Relaxed structures from a DFT study of Sn(iPr)(NMe2)3 adsorbed on bare Cu(111)

They can include metastable forms and reference structures, such as a clean host or a free molecule. Learned potentials proposed many of the starting structures, and made any amorphous part.

A slab (C9Cu108H25N3Sn), relaxed in rev-vdW-DF2 with the first 54 atoms held:
146
Lattice="13.2553 0 0 -6.6277 11.4794 0 0 0 30.399" pbc="T T F"
Cu 2.946 0 5.066
Cu 7.364 0 5.066
Cu 11.783 0 5.066
Cu 0.737 1.276 5.066
Cu 5.155 1.276 5.066
Cu 9.574 1.276 5.066
Cu -1.473 2.551 5.066
Cu 2.946 2.551 5.066
Cu 7.364 2.551 5.066
Cu 0.737 3.826 5.066
Cu 5.155 3.826 5.066
Cu 9.574 3.826 5.066
Cu -1.473 5.102 5.066
Cu 2.946 5.102 5.066
Cu 7.364 5.102 5.066
Cu -3.682 6.378 5.066
Cu 0.737 6.378 5.066
Cu 5.155 6.378 5.066
Cu -1.473 7.654 5.066
Cu 2.946 7.654 5.066
Cu 7.364 7.654 5.066
Cu -3.682 8.928 5.066
Cu 0.737 8.928 5.066
Cu 5.155 8.928 5.066
Cu -5.891 10.204 5.066
Cu -1.473 10.204 5.066
Cu 2.946 10.204 5.066
Cu 1.473 0 7.15
Cu 5.891 0 7.15
Cu 10.309 0 7.15
Cu -0.737 1.276 7.15
Cu 3.682 1.276 7.15
Cu 8.1 1.276 7.15
Cu 1.473 2.551 7.15
Cu 5.891 2.551 7.15
Cu 10.309 2.551 7.15
Cu -0.737 3.826 7.15
Cu 3.682 3.826 7.15
Cu 8.1 3.826 7.15
Cu -2.946 5.102 7.15
Cu 1.473 5.102 7.15
Cu 5.891 5.102 7.15
Cu -0.737 6.378 7.15
Cu 3.682 6.378 7.15
Cu 8.1 6.378 7.15
Cu -2.946 7.654 7.15
Cu 1.473 7.654 7.15
Cu 5.891 7.654 7.15
Cu -5.155 8.928 7.15
Cu -0.737 8.928 7.15
Cu 3.682 8.928 7.15
Cu -2.946 10.204 7.15
Cu 1.473 10.204 7.15
Cu 5.891 10.204 7.15
Cu 6.631 1.264 9.209
Cu 11.035 1.259 9.216
Cu -0.014 2.53 9.213
Cu 8.821 2.543 9.205
Cu 2.208 3.795 9.231
Cu 11.02 3.807 9.222
Cu -0.007 5.088 9.197
Cu 4.424 5.061 9.25
Cu 8.832 5.106 9.239
Cu 6.622 6.348 9.215
Cu 2.201 6.37 9.192
Cu -0.011 7.641 9.203
Cu 4.411 7.635 9.212
Cu -2.222 8.911 9.203
Cu 2.199 8.918 9.213
Cu 6.617 8.909 9.21
Cu -4.44 10.185 9.2
Cu -0.008 10.189 9.213
Cu 4.411 10.188 9.217
Cu -2.228 11.458 9.197
Cu 2.204 11.462 9.211
Cu 6.62 11.466 9.212
Cu 2.214 1.285 9.256
Cu 4.406 2.545 9.261
Cu 6.586 3.801 9.259
Cu -2.244 6.358 9.251
Cu 8.838 7.611 9.258
Cu 5.191 1.172 11.206
Cu -1.464 5.055 11.244
Cu 2.886 5.149 11.211
Cu 0.71 1.246 11.287
Cu 9.564 1.235 11.275
Cu 7.36 2.513 11.296
Cu 11.758 2.517 11.289
Cu 0.702 3.797 11.259
Cu 9.541 3.793 11.277
Cu 7.319 5.064 11.281
Cu 0.71 6.367 11.261
Cu 5.138 6.365 11.274
Cu 2.932 7.65 11.28
Cu 7.333 7.633 11.26
Cu -1.456 7.654 11.252
Cu -3.689 8.935 11.255
Cu 0.735 8.909 11.29
Cu 5.14 8.909 11.288
Cu -1.476 10.16 11.279
Cu 2.941 10.178 11.289
Cu 7.346 10.178 11.281
Cu -3.702 11.434 11.263
Cu 0.75 11.44 11.29
Cu 5.146 11.449 11.286
Cu 2.917 2.501 11.416
Cu 5.111 3.783 11.534
Cu -3.645 6.4 11.516
N 3.934 3.096 13.06
H 5.032 1.281 13.364
H 2.88 4.934 13.375
H 10.878 2.202 13.591
Sn 8.409 4.624 13.646
N -3.519 6.388 13.635
H -1.661 5.361 13.706
H 5.528 6.246 13.77
H 8.134 7.766 13.839
H 8.501 1.331 13.93
C 4.412 2.008 13.922
C 3.205 4.031 13.927
H -1.566 7.103 14.045
H -3.499 8.469 14.029
C -2.179 6.196 14.204
C -4.119 7.579 14.251
H 3.569 1.451 14.375
H 2.3 3.559 14.357
C 10.717 2.701 14.587
H 5.036 2.404 14.748
H -1.845 3.547 14.65
N 9.349 3.107 14.809
H 3.843 4.371 14.764
C 5.904 6.262 14.809
C 8.489 1.935 14.872
H 6.189 4.147 15.012
H 6.425 7.218 14.96
H 7.443 2.215 15.074
C 6.787 5.066 15.13
H -2.222 5.993 15.293
H 11.011 1.956 15.351
H -4.192 7.481 15.352
H 5.021 6.272 15.474
H 8.825 1.266 15.686
C 7.361 5.123 16.544
H 7.965 6.03 16.698
H 7.995 4.256 16.773
H 6.539 5.157 17.282

A slab (C9Cu108H25N3Sn), relaxed in vdW-DF2 with the first 54 atoms held:
146
Lattice="13.7917 0 0 -6.8958 11.9439 0 0 0 31.629" pbc="T T F"
Cu 3.065 0 5.271
Cu 7.662 0 5.271
Cu 12.259 0 5.271
Cu 0.766 1.327 5.271
Cu 5.363 1.327 5.271
Cu 9.961 1.327 5.271
Cu -1.533 2.655 5.271
Cu 3.065 2.655 5.271
Cu 7.662 2.655 5.271
Cu 0.767 3.981 5.271
Cu 5.363 3.981 5.271
Cu 9.961 3.981 5.271
Cu -1.533 5.308 5.271
Cu 3.065 5.308 5.271
Cu 7.662 5.308 5.271
Cu -3.831 6.636 5.271
Cu 0.766 6.636 5.271
Cu 5.363 6.636 5.271
Cu -1.533 7.963 5.271
Cu 3.065 7.963 5.271
Cu 7.662 7.963 5.271
Cu -3.831 9.289 5.271
Cu 0.767 9.289 5.271
Cu 5.363 9.289 5.271
Cu -6.13 10.617 5.271
Cu -1.533 10.617 5.271
Cu 3.065 10.617 5.271
Cu 1.533 0 7.439
Cu 6.13 0 7.439
Cu 10.726 0 7.439
Cu -0.766 1.327 7.439
Cu 3.831 1.327 7.439
Cu 8.428 1.327 7.439
Cu 1.533 2.655 7.439
Cu 6.13 2.655 7.439
Cu 10.726 2.655 7.439
Cu -0.766 3.981 7.439
Cu 3.831 3.981 7.439
Cu 8.428 3.981 7.439
Cu -3.065 5.308 7.439
Cu 1.533 5.308 7.439
Cu 6.13 5.308 7.439
Cu -0.767 6.636 7.439
Cu 3.831 6.636 7.439
Cu 8.428 6.636 7.439
Cu -3.065 7.963 7.439
Cu 1.533 7.963 7.439
Cu 6.13 7.963 7.439
Cu -5.363 9.289 7.439
Cu -0.767 9.289 7.439
Cu 3.831 9.289 7.439
Cu -3.065 10.617 7.439
Cu 1.533 10.617 7.439
Cu 6.13 10.617 7.439
Cu 2.28 6.631 9.544
Cu 6.897 1.309 9.562
Cu 11.479 1.298 9.581
Cu -0.013 2.623 9.572
Cu 9.172 2.64 9.574
Cu 2.301 3.932 9.611
Cu 11.46 3.957 9.582
Cu 4.6 5.249 9.624
Cu -0.012 5.288 9.56
Cu 9.175 5.303 9.635
Cu -2.353 6.604 9.638
Cu 6.891 6.58 9.597
Cu -0.02 7.943 9.57
Cu 4.588 7.934 9.578
Cu 9.192 7.899 9.637
Cu -2.317 9.26 9.569
Cu 2.284 9.277 9.582
Cu 6.882 9.257 9.576
Cu -4.626 10.589 9.565
Cu -0.013 10.594 9.582
Cu 4.587 10.59 9.585
Cu -2.329 11.908 9.557
Cu 2.292 11.918 9.58
Cu 6.889 11.92 9.58
Cu 2.31 1.34 9.653
Cu 4.578 2.641 9.659
Cu 6.841 3.949 9.653
Cu 5.417 1.165 11.63
Cu 2.978 5.386 11.628
Cu 0.729 1.28 11.75
Cu 9.953 1.272 11.741
Cu 7.646 2.573 11.739
Cu 12.236 2.608 11.723
Cu 0.724 3.938 11.706
Cu 9.928 3.924 11.722
Cu -1.528 5.241 11.695
Cu 0.721 6.616 11.722
Cu 5.337 6.609 11.726
Cu -1.515 7.949 11.713
Cu 7.621 7.927 11.706
Cu 3.045 7.962 11.738
Cu -3.843 9.282 11.702
Cu 5.343 9.257 11.748
Cu -1.539 10.543 11.743
Cu 7.636 10.574 11.741
Cu -3.856 11.871 11.724
Cu 5.35 11.901 11.747
Cu 7.601 5.225 11.795
Cu 0.762 9.254 11.752
Cu 3.061 10.581 11.754
Cu 0.788 11.877 11.756
Cu 3.004 2.558 11.971
Cu 5.295 3.931 12.074
Cu -3.774 6.658 12.071
N 4.072 3.223 13.629
H 2.971 5.037 13.928
H 5.185 1.421 13.952
Sn 8.443 4.926 14.344
N -3.795 6.589 14.262
H 10.451 1.977 14.367
H -2.026 5.408 14.41
C 4.616 2.162 14.518
C 3.358 4.192 14.503
H 5.564 6.628 14.461
H 8.51 8.109 14.457
H -3.618 8.683 14.623
H 11.334 3.442 14.833
H -1.794 7.122 14.76
C -2.48 6.276 14.889
C -4.3 7.857 14.862
H 3.807 1.637 15.046
H 2.509 3.712 15.009
H 8.127 1.629 15.237
C 10.593 2.722 15.174
H 5.286 2.593 15.274
H 4.028 4.592 15.275
H 6.556 7.704 15.448
C 5.994 6.767 15.458
N 9.346 3.383 15.574
H 6.24 4.676 15.899
C 6.86 5.578 15.895
H 11.013 2.183 16.034
C 8.376 2.365 16.023
H -2.583 6.074 15.963
H -4.374 7.786 15.955
H 5.157 6.901 16.156
H 7.449 2.828 16.364
H 8.8 1.805 16.867
C 7.481 5.773 17.289
H 8.095 6.676 17.332
H 8.106 4.93 17.588
H 6.687 5.889 18.039
